Relaxed structures: Pa-3 MgSe2(100) on Fm-3m CaS(100)

2 cells of MgSe2(100) on 5 of CaS(100), with [01-1] along [01-3]; the film is strained by −1.3% and −1.3% in the plane and +1.0% along its normal. The learned potential PET-MAD placed the film on the substrate, for up to three pairs of terminations. DFT then relaxed up to 6 Å on each side of the interface, with the rest of the substrate held and the rest of the film rigid, and the same atoms of each slab alone.

The interface (35 Ca, 24 Mg, 35 S and 48 Se atoms), relaxed in r2SCAN+rVV10:
142
Lattice="4.0193 8.0386 0 -8.0386 4.0193 0 0 0 51.2" pbc="T T F"
S -2.006 2.008 6.731
S -6.026 6.027 6.731
S -2.006 6.027 6.731
S 2.013 6.027 6.731
S -2.006 10.046 6.731
Ca -4.016 4.017 6.812
Ca 0.003 4.017 6.812
Ca -4.016 8.036 6.812
Ca 0.003 8.036 6.812
Ca -4.016 12.055 6.812
S 0 -0.001 9.606
Ca -2.007 2.009 9.571
S -4.019 4.019 9.606
S 0 4.019 9.606
Ca -6.027 6.028 9.571
Ca -2.007 6.028 9.571
Ca 2.012 6.028 9.571
S -4.019 8.038 9.606
S 0 8.038 9.606
Ca -2.007 10.047 9.571
Ca 0 0 12.428
S -2.01 2.01 12.428
Ca -4.019 4.019 12.428
Ca 0 4.019 12.428
S -6.029 6.029 12.428
S -2.01 6.029 12.428
S 2.01 6.029 12.428
Ca -4.019 8.039 12.428
Ca 0 8.039 12.428
S -2.01 10.048 12.428
S 0 0 15.271
Ca -2.01 2.01 15.271
S -4.019 4.019 15.271
S 0 4.019 15.271
Ca -6.029 6.029 15.271
Ca -2.01 6.029 15.271
Ca 2.01 6.029 15.271
S -4.019 8.039 15.271
S 0 8.039 15.271
Ca -2.01 10.048 15.271
Ca 0 0 18.113
S -2.01 2.01 18.113
Ca -4.019 4.019 18.113
Ca 0 4.019 18.113
S -6.029 6.029 18.113
S -2.01 6.029 18.113
S 2.01 6.029 18.113
Ca -4.019 8.039 18.113
Ca 0 8.039 18.113
S -2.01 10.048 18.113
Ca -2.002 2.01 20.947
S -4.016 4.021 20.919
S 4.007 8.02 20.948
Ca -2.017 10.039 20.933
S -0.012 4.036 20.958
Ca -6.053 6.028 20.954
Ca 1.994 6.031 20.98
Ca -2.012 6.054 20.973
S -4.042 8.046 20.954
S 0.005 8.047 20.952
Ca -3.997 4.055 23.66
S -6.067 5.96 23.74
S -1.955 10.021 23.736
S -1.974 2.048 23.767
Ca -0.024 4.053 23.795
S -2.049 6.095 23.817
Ca -4.095 8.004 23.772
Ca 0.023 8.054 23.785
Ca -3.996 12.014 23.764
S 1.983 6.046 23.884
Se -3.02 10.445 26.392
Se 0.753 9.446 26.484
Se -0.681 4.25 26.835
Se -5.265 7.729 26.763
Mg -4.801 3.465 27.495
Mg -2.783 7.846 27.539
Mg -0.826 1.749 27.616
Mg 1.318 5.776 27.614
Se -2.663 5.095 27.855
Se -6.147 5.844 27.946
Se 3.456 7.209 28.143
Se -0.23 7.923 28.103
Se -5.256 2.819 30.017
Se 0.76 4.874 30.024
Se -3.669 8.168 29.999
Se -1.71 2.15 30.056
Mg -1.853 4.753 30.61
Mg -5.842 6.703 30.597
Mg 0.191 8.694 30.7
Mg -3.842 10.762 30.686
Se 0.054 1.291 31.386
Se -4.408 4.582 31.359
Se 1.632 6.574 31.425
Se -1.967 7.288 31.397
Se -0.975 4.28 33.24
Se -5.418 7.582 33.237
Se 0.611 9.592 33.237
Se -2.984 10.309 33.24
Mg -0.827 1.696 33.936
Mg -4.849 3.709 33.938
Mg 1.18 5.718 33.938
Mg -2.836 7.725 33.936
Se -2.692 5.142 34.634
Se -6.282 5.866 34.631
Se 3.337 7.152 34.634
Se -0.253 7.876 34.631
Se -1.684 2.131 36.489
Se -5.278 2.848 36.493
Se 0.751 4.857 36.493
Se -3.694 8.16 36.489
Mg -1.83 4.714 37.188
Mg -5.848 6.72 37.187
Mg 0.181 8.73 37.187
Mg -3.84 10.743 37.188
Se 0.032 1.269 37.885
Se -4.412 4.564 37.886
Se 1.616 6.574 37.886
Se -1.978 7.298 37.885
Se -0.975 4.28 39.746
Se -5.418 7.582 39.743
Se 0.611 9.592 39.743
Se -2.984 10.309 39.746
Mg -0.854 1.721 40.484
Mg -4.856 3.67 40.482
Mg 1.173 5.679 40.482
Mg -2.864 7.75 40.484
Se -2.721 5.152 41.088
Se -6.292 5.835 41.082
Se 3.308 7.162 41.088
Se -0.264 7.845 41.082
Se -1.621 2.142 43.11
Se -5.213 2.865 43.111
Se 0.816 4.875 43.111
Se -3.631 8.171 43.11
Mg -1.853 4.829 43.528
Mg -5.792 6.611 43.527
Mg 0.237 8.621 43.527
Mg -3.862 10.857 43.528
Se 0.143 1.295 44.479
Se -4.312 4.598 44.481
Se 1.717 6.607 44.481
Se -1.867 7.324 44.479

The strained slab of Pa-3 MgSe2(100) alone (24 Mg and 48 Se atoms), relaxed in r2SCAN+rVV10:
72
Lattice="4.0193 8.0386 0 -8.0386 4.0193 0 0 0 32" pbc="T T F"
Se -0.848 4.324 7.098
Se -5.304 7.629 7.094
Se 0.725 9.639 7.095
Se -2.858 10.353 7.098
Mg -0.835 1.83 8.045
Mg -4.775 3.612 8.046
Mg 1.255 5.621 8.046
Mg -2.845 7.859 8.044
Se -2.617 5.174 8.463
Se -6.207 5.892 8.46
Se 3.413 7.185 8.463
Se -0.178 7.901 8.46
Se -1.702 2.145 10.488
Se -5.283 2.841 10.492
Se 0.746 4.851 10.492
Se -3.712 8.174 10.488
Mg -1.858 4.748 11.085
Mg -5.855 6.698 11.083
Mg 0.174 8.707 11.083
Mg -3.867 10.777 11.085
Se 0.043 1.277 11.84
Se -4.412 4.582 11.846
Se 1.617 6.591 11.846
Se -1.966 7.306 11.84
Se -0.982 4.285 13.665
Se -5.425 7.587 13.662
Se 0.604 9.597 13.662
Se -2.992 10.314 13.665
Mg -0.834 1.701 14.361
Mg -4.857 3.714 14.363
Mg 1.172 5.724 14.363
Mg -2.844 7.73 14.361
Se -2.7 5.148 15.059
Se -6.29 5.871 15.056
Se 3.329 7.157 15.059
Se -0.261 7.881 15.056
Se -1.692 2.136 16.914
Se -5.285 2.853 16.918
Se 0.744 4.863 16.918
Se -3.701 8.165 16.914
Mg -1.838 4.719 17.613
Mg -5.855 6.726 17.611
Mg 0.174 8.735 17.611
Mg -3.848 10.748 17.613
Se 0.024 1.274 18.31
Se -4.42 4.569 18.311
Se 1.609 6.579 18.311
Se -1.986 7.303 18.31
Se -0.982 4.285 20.171
Se -5.425 7.587 20.168
Se 0.604 9.597 20.168
Se -2.992 10.314 20.171
Mg -0.862 1.726 20.909
Mg -4.863 3.675 20.907
Mg 1.166 5.685 20.907
Mg -2.871 7.755 20.909
Se -2.729 5.157 21.512
Se -6.3 5.84 21.507
Se 3.3 7.167 21.512
Se -0.271 7.85 21.507
Se -1.629 2.147 23.535
Se -5.221 2.87 23.536
Se 0.808 4.88 23.536
Se -3.638 8.176 23.535
Mg -1.86 4.834 23.952
Mg -5.8 6.617 23.952
Mg 0.229 8.626 23.952
Mg -3.87 10.863 23.952
Se 0.135 1.301 24.904
Se -4.32 4.603 24.906
Se 1.709 6.613 24.906
Se -1.874 7.329 24.904
